Relaxed structures from a DFT study of these cases:
- I in place of one Ti atom 4.2 Å below the Si-terminated C49-TiSi2(021) surface; axes a < c < b
- I in place of one Ti atom 4.5 Å below the Si-terminated C49-TiSi2(021) surface; axes a < c < b

They can include metastable forms, forms that only their symmetry keeps from distorting, and reference structures, such as a clean host or a free molecule. Many lattices were held, and may come from another functional. Learned potentials proposed many of the starting structures, and made any amorphous part.

A slab (1 I, 48 Si and 23 Ti atoms), relaxed in rev-vdW-DF2 with the first 24 atoms held:
72
Lattice="9.3262 0 0 -3.2944 8.7249 0 0 0 25.3" pbc="T T F"
Si 5.663 0.383 5.5
Si 7.674 3.291 5.5
Si 0.358 6.2 5.5
Si 3.088 2.163 5.871
Si 5.099 5.072 5.871
Si -2.217 7.98 5.871
Ti 8.273 0.728 6.526
Ti 0.958 3.636 6.526
Ti 2.968 6.545 6.526
Ti 5.544 2.615 6.798
Ti -1.771 5.523 6.798
Ti 0.239 8.431 6.798
Si 1.403 1.179 7.454
Si 3.414 4.087 7.454
Si 5.425 6.996 7.454
Si 6.144 0.051 7.824
Si 8.154 2.959 7.824
Si 0.839 5.868 7.824
Si 4.296 1.328 8.66
Si 6.307 4.237 8.66
Si -1.009 7.145 8.66
Si 9.037 0.2 9.031
Si 1.721 3.109 9.031
Si 3.732 6.017 9.031
Ti 6.912 1.671 9.695
Ti -0.405 4.578 9.704
Ti 1.605 7.485 9.694
Ti 2.178 0.647 10.012
Ti 4.185 3.551 10.011
Ti 6.193 6.464 10.007
Si 0.045 2.118 10.632
Si 2.056 5.026 10.632
Si 4.058 7.94 10.618
Si 4.788 0.989 11.002
Si 6.79 3.898 10.996
Si -0.521 6.813 10.996
Si 2.94 2.266 11.852
Si 4.961 5.162 11.861
Si -2.35 8.077 11.862
Si 7.665 1.153 12.205
Si 0.354 4.054 12.229
Si 2.355 6.964 12.205
Ti 5.554 2.596 12.882
Ti -1.774 5.525 12.851
Ti 0.26 8.429 12.882
Ti 4.828 7.407 13.09
Ti 0.796 1.583 13.151
Ti 2.821 4.513 13.152
Si 8.006 3.075 13.816
Si 0.678 5.965 13.817
Si 6.038 0.124 13.86
Si 3.419 1.935 14.172
Si 5.451 4.85 14.193
Si -1.885 7.728 14.194
Si 8.767 0.24 15.005
Si 1.588 3.201 14.996
Si 3.598 6.254 15.005
Si 6.31 2.105 15.456
Si -1.051 5.025 15.502
Si 0.986 7.894 15.456
Ti 2.091 0.659 15.949
Ti 4.143 3.628 15.949
Ti 6.098 6.529 16.012
Ti -0.517 2.494 16.305
Ti 1.505 5.419 16.305
Si 4.496 1.191 16.858
Si 6.668 3.955 17.01
Si -0.618 6.906 17.01
Si 8.921 0.069 17.309
Si 1.883 2.996 17.308
Si 3.813 6.171 17.309
I 5.381 0.583 19.104

A slab (1 I, 48 Si and 23 Ti atoms), relaxed in rev-vdW-DF2 with the first 24 atoms held:
72
Lattice="9.3262 0 0 -3.2944 8.7249 0 0 0 25.3" pbc="T T F"
Si 5.663 0.383 5.5
Si 7.674 3.291 5.5
Si 0.358 6.2 5.5
Si 3.088 2.163 5.871
Si 5.099 5.072 5.871
Si -2.217 7.98 5.871
Ti 8.273 0.728 6.526
Ti 0.958 3.636 6.526
Ti 2.968 6.545 6.526
Ti 5.544 2.615 6.798
Ti -1.771 5.523 6.798
Ti 0.239 8.431 6.798
Si 1.403 1.179 7.454
Si 3.414 4.087 7.454
Si 5.425 6.996 7.454
Si 6.144 0.051 7.824
Si 8.154 2.959 7.824
Si 0.839 5.868 7.824
Si 4.296 1.328 8.66
Si 6.307 4.237 8.66
Si -1.009 7.145 8.66
Si 9.037 0.2 9.031
Si 1.721 3.109 9.031
Si 3.732 6.017 9.031
Ti 6.915 1.665 9.699
Ti -0.402 4.576 9.702
Ti 1.609 7.488 9.698
Ti 2.174 0.643 9.997
Ti 4.185 3.558 10.005
Ti 6.196 6.461 10.011
Si 0.05 2.108 10.633
Si 2.064 5.026 10.632
Si 4.072 7.93 10.641
Si 4.779 0.996 10.995
Si 6.785 3.903 10.982
Si -0.526 6.815 10.982
Si 2.932 2.262 11.85
Si 4.985 5.153 11.912
Si -2.343 8.069 11.88
Si 7.671 1.155 12.236
Si 0.359 4.043 12.217
Si 2.362 6.958 12.224
Ti 5.537 2.634 12.842
Ti -1.762 5.522 12.826
Ti 0.217 8.431 12.846
Ti 0.801 1.578 13.149
Ti 2.808 4.5 13.14
Ti 4.837 7.421 13.142
Si 5.991 0.153 13.798
Si 8.003 3.074 13.813
Si 0.679 5.97 13.799
Si 3.464 1.901 14.169
Si -1.906 7.629 14.246
Si 5.602 4.906 14.312
Si 1.599 3.181 14.98
Si 3.656 6.097 15.024
Si 8.957 0.247 15.152
Si 6.278 2.093 15.408
Si 0.996 7.909 15.421
Si -1.103 5.103 15.464
Ti 4.14 3.585 15.944
Ti 2.169 0.681 15.964
Ti 1.469 5.415 16.237
Ti -0.578 2.597 16.3
Ti 3.467 8.341 16.277
Si 4.628 1.073 16.932
Si 6.547 3.998 16.905
Si -0.516 6.939 17.077
Si 6.377 7.552 17.055
Si 1.825 3.032 17.291
Si 4.393 5.955 17.285
I 8.044 0.84 18.521

A slab (1 I, 48 Si and 23 Ti atoms), relaxed in rev-vdW-DF2 with the first 24 atoms held:
72
Lattice="9.3262 0 0 -3.2944 8.7249 0 0 0 25.3" pbc="T T F"
Si 5.663 0.383 5.5
Si 7.674 3.291 5.5
Si 0.358 6.2 5.5
Si 3.088 2.163 5.871
Si 5.099 5.072 5.871
Si -2.217 7.98 5.871
Ti 8.273 0.728 6.526
Ti 0.958 3.636 6.526
Ti 2.968 6.545 6.526
Ti 5.544 2.615 6.798
Ti -1.771 5.523 6.798
Ti 0.239 8.431 6.798
Si 1.403 1.179 7.454
Si 3.414 4.087 7.454
Si 5.425 6.996 7.454
Si 6.144 0.051 7.824
Si 8.154 2.959 7.824
Si 0.839 5.868 7.824
Si 4.296 1.328 8.66
Si 6.307 4.237 8.66
Si -1.009 7.145 8.66
Si 9.037 0.2 9.031
Si 1.721 3.109 9.031
Si 3.732 6.017 9.031
Ti 6.911 1.666 9.695
Ti -0.405 4.578 9.702
Ti 1.609 7.488 9.695
Ti 2.173 0.646 10.004
Ti 4.184 3.555 10.004
Ti 6.195 6.463 10.015
Si 0.048 2.112 10.631
Si 2.062 5.025 10.631
Si 4.072 7.931 10.638
Si 4.778 0.995 10.994
Si 6.783 3.899 10.982
Si -0.525 6.818 10.982
Si 2.943 2.263 11.858
Si 4.99 5.14 11.923
Si -2.319 8.057 11.923
Si 7.674 1.152 12.211
Si 0.355 4.052 12.217
Si 2.36 6.955 12.211
Ti 5.533 2.621 12.844
Ti -1.764 5.517 12.822
Ti 0.229 8.438 12.844
Ti 0.802 1.602 13.141
Ti 2.806 4.501 13.141
Ti 4.83 7.406 13.141
Si 6 0.15 13.793
Si 7.993 3.072 13.811
Si 0.676 5.979 13.81
Si 3.46 1.906 14.189
Si 5.614 4.871 14.326
Si -1.846 7.568 14.326
Si 8.978 0.224 15.012
Si 1.598 3.193 14.994
Si 3.688 6.062 15.013
Si 6.306 2.028 15.421
Si -1.081 5.046 15.421
Si 1.055 7.925 15.419
Ti 2.146 0.664 16.007
Ti 4.157 3.573 16.007
Ti -0.557 2.531 16.264
Ti 1.455 5.443 16.265
Ti 3.538 8.299 16.293
Si 4.699 1.047 17.004
Si 6.595 3.939 16.953
Si -0.626 6.983 16.955
Si 9.193 0.088 17.329
Si 1.802 3.051 17.309
Si 3.887 5.909 17.329
I -2.153 5.772 19.021

A slab (1 I, 48 Si and 23 Ti atoms), relaxed in rev-vdW-DF2 with the first 24 atoms held:
72
Lattice="9.3262 0 0 -3.2944 8.7249 0 0 0 25.3" pbc="T T F"
Si 5.663 0.383 5.5
Si 7.674 3.291 5.5
Si 0.358 6.2 5.5
Si 3.088 2.163 5.871
Si 5.099 5.072 5.871
Si -2.217 7.98 5.871
Ti 8.273 0.728 6.526
Ti 0.958 3.636 6.526
Ti 2.968 6.545 6.526
Ti 5.544 2.615 6.798
Ti -1.771 5.523 6.798
Ti 0.239 8.431 6.798
Si 1.403 1.179 7.454
Si 3.414 4.087 7.454
Si 5.425 6.996 7.454
Si 6.144 0.051 7.824
Si 8.154 2.959 7.824
Si 0.839 5.868 7.824
Si 4.296 1.328 8.66
Si 6.307 4.237 8.66
Si -1.009 7.145 8.66
Si 9.037 0.2 9.031
Si 1.721 3.109 9.031
Si 3.732 6.017 9.031
Ti 6.915 1.67 9.71
Ti -0.409 4.581 9.713
Ti 1.607 7.482 9.71
Ti 2.18 0.64 10.017
Ti 4.193 3.551 10.017
Ti 6.184 6.471 10.022
Si 4.07 7.932 10.537
Si 0.088 2.123 10.625
Si 2.066 4.984 10.625
Si 4.768 1.002 11.007
Si 6.755 3.937 10.995
Si -0.571 6.831 10.995
Si 2.937 2.268 11.857
Si 4.972 5.22 11.966
Si -2.4 8.046 11.966
Si 7.672 1.381 12.169
Si 2.144 6.876 12.169
Si 0.336 4.066 12.255
Ti 5.529 2.661 12.874
Ti -1.752 5.509 12.896
Ti 0.19 8.429 12.874
Ti 0.852 1.617 13.18
Ti 2.809 4.449 13.18
I 4.248 7.809 13.475
Si 8.017 3.056 13.915
Si 0.7 5.962 13.915
Si 5.482 0.508 14.167
Si 3.379 1.962 14.203
Si 5.57 4.761 14.324
Si -1.76 7.648 14.324
Si 1.599 3.193 15.092
Si 9.176 0.284 15.236
Si 3.703 5.857 15.236
Si -1.025 5.007 15.565
Si 6.365 2.166 15.679
Si 0.948 7.822 15.679
Ti 2.225 0.701 16.147
Ti 4.152 3.487 16.147
Ti 6.185 6.47 16.216
Ti 3.532 8.304 16.225
Ti -0.509 2.527 16.365
Ti 1.477 5.4 16.366
Si 4.736 1.024 17.124
Si 6.748 4.03 17.204
Si -0.659 6.805 17.204
Si 1.856 3.015 17.422
Si 9.174 0.117 17.528
Si 3.859 5.918 17.528

A slab (1 I, 48 Si and 23 Ti atoms), relaxed in rev-vdW-DF2 with the first 24 atoms held:
72
Lattice="9.3262 0 0 -3.2944 8.7249 0 0 0 25.3" pbc="T T F"
Si 5.663 0.383 5.5
Si 7.674 3.291 5.5
Si 0.358 6.2 5.5
Si 3.088 2.163 5.871
Si 5.099 5.072 5.871
Si -2.217 7.98 5.871
Ti 8.273 0.728 6.526
Ti 0.958 3.636 6.526
Ti 2.968 6.545 6.526
Ti 5.544 2.615 6.798
Ti -1.771 5.523 6.798
Ti 0.239 8.431 6.798
Si 1.403 1.179 7.454
Si 3.414 4.087 7.454
Si 5.425 6.996 7.454
Si 6.144 0.051 7.824
Si 8.154 2.959 7.824
Si 0.839 5.868 7.824
Si 4.296 1.328 8.66
Si 6.307 4.237 8.66
Si -1.009 7.145 8.66
Si 9.037 0.2 9.031
Si 1.721 3.109 9.031
Si 3.732 6.017 9.031
Ti 6.888 1.686 9.692
Ti -0.428 4.594 9.692
Ti 1.6 7.49 9.692
Ti 2.167 0.651 9.999
Ti 4.174 3.565 9.995
Ti 6.181 6.469 9.995
Si 0.041 2.12 10.606
Si 2.037 5.016 10.608
Si 4.069 7.956 10.608
Si 4.736 0.95 11.046
Si 6.755 3.926 10.984
Si -0.499 6.867 11.046
Si 2.931 2.259 11.86
Si 4.922 5.194 11.852
Si -2.361 8.093 11.86
Si 2.397 6.939 12.12
Si 7.663 1.195 12.163
Si 0.305 4.042 12.163
Ti 5.535 2.669 12.855
Ti -1.825 5.512 12.855
Ti 2.785 4.553 13.128
Ti 4.767 7.42 13.128
Ti 0.748 1.632 13.172
Si 6.255 0.305 13.94
Si 7.966 3.089 13.852
Si 0.641 5.674 13.94
I 0.499 8.251 13.881
Si 3.345 2.141 14.178
Si 5.396 4.866 14.217
Si -2.105 7.747 14.179
Si 3.508 6.172 15.049
Si 8.822 0.334 15.066
Si 1.521 3.262 15.066
Si 6.208 2.147 15.541
Si -1.099 5.067 15.541
Ti 2.079 0.712 16.039
Ti 4.078 3.679 16.053
Ti 6.041 6.519 16.053
Ti -0.598 2.563 16.313
Ti 1.42 5.419 16.443
Ti 3.474 8.39 16.443
Si 0.898 7.976 16.866
Si 6.609 4.028 17.079
Si 4.672 1.462 17.324
Si -1.001 6.746 17.323
Si 9.179 0.162 17.376
Si 1.807 2.989 17.377
Si 3.842 5.941 17.369

A slab (1 I, 48 Si and 23 Ti atoms), relaxed in rev-vdW-DF2 with the first 24 atoms held:
72
Lattice="9.3262 0 0 -3.2944 8.7249 0 0 0 25.3" pbc="T T F"
Si 5.663 0.383 5.5
Si 7.674 3.291 5.5
Si 0.358 6.2 5.5
Si 3.088 2.163 5.871
Si 5.099 5.072 5.871
Si -2.217 7.98 5.871
Ti 8.273 0.728 6.526
Ti 0.958 3.636 6.526
Ti 2.968 6.545 6.526
Ti 5.544 2.615 6.798
Ti -1.771 5.523 6.798
Ti 0.239 8.431 6.798
Si 1.403 1.179 7.454
Si 3.414 4.087 7.454
Si 5.425 6.996 7.454
Si 6.144 0.051 7.824
Si 8.154 2.959 7.824
Si 0.839 5.868 7.824
Si 4.296 1.328 8.66
Si 6.307 4.237 8.66
Si -1.009 7.145 8.66
Si 9.037 0.2 9.031
Si 1.721 3.109 9.031
Si 3.732 6.017 9.031
Ti 6.889 1.682 9.679
Ti -0.421 4.598 9.681
Ti 1.611 7.479 9.677
Ti 2.174 0.646 9.996
Ti 4.171 3.55 9.992
Ti 6.19 6.478 9.994
Si 0.028 2.135 10.64
Si 2.051 5.017 10.614
Si 4.064 7.942 10.608
Si 4.747 0.9 11.031
Si 6.773 3.923 10.972
Si -0.457 6.88 11.034
Si 4.909 5.2 11.796
Si 2.983 2.189 11.914
Si -2.291 8.079 11.918
Si 7.623 1.12 12.214
Si 0.36 4.114 12.226
Si 2.229 7.032 12.192
Ti 5.51 2.642 12.793
Ti -1.791 5.548 12.815
Ti 0.796 1.613 13.122
Ti 2.81 4.495 13.112
Ti 4.803 7.404 13.1
Si 5.868 0.094 13.793
Si 7.993 3.065 13.76
Si 0.704 6.125 13.872
Si 5.399 4.878 14.122
Si 3.488 1.662 14.214
Si -1.566 7.792 14.194
Si 8.973 0.239 14.954
Si 1.645 3.156 14.983
Si 3.518 6.137 14.959
Si 6.244 2.047 15.169
Si -0.993 5.027 15.247
Ti 4.132 3.611 15.941
Ti 6.137 6.528 15.959
Ti 2.03 0.715 16.109
Ti -0.58 2.504 16.214
Ti 3.515 8.404 16.181
Ti 1.408 5.374 16.313
Si 6.594 4.115 16.874
Si 9.014 0.151 17.337
Si 1.884 2.999 17.308
Si 3.88 5.926 17.258
I 0.968 8.042 17.307
Si 5.904 1.979 17.472
Si -1.016 5.513 17.614
Si -1.905 7.646 18.158
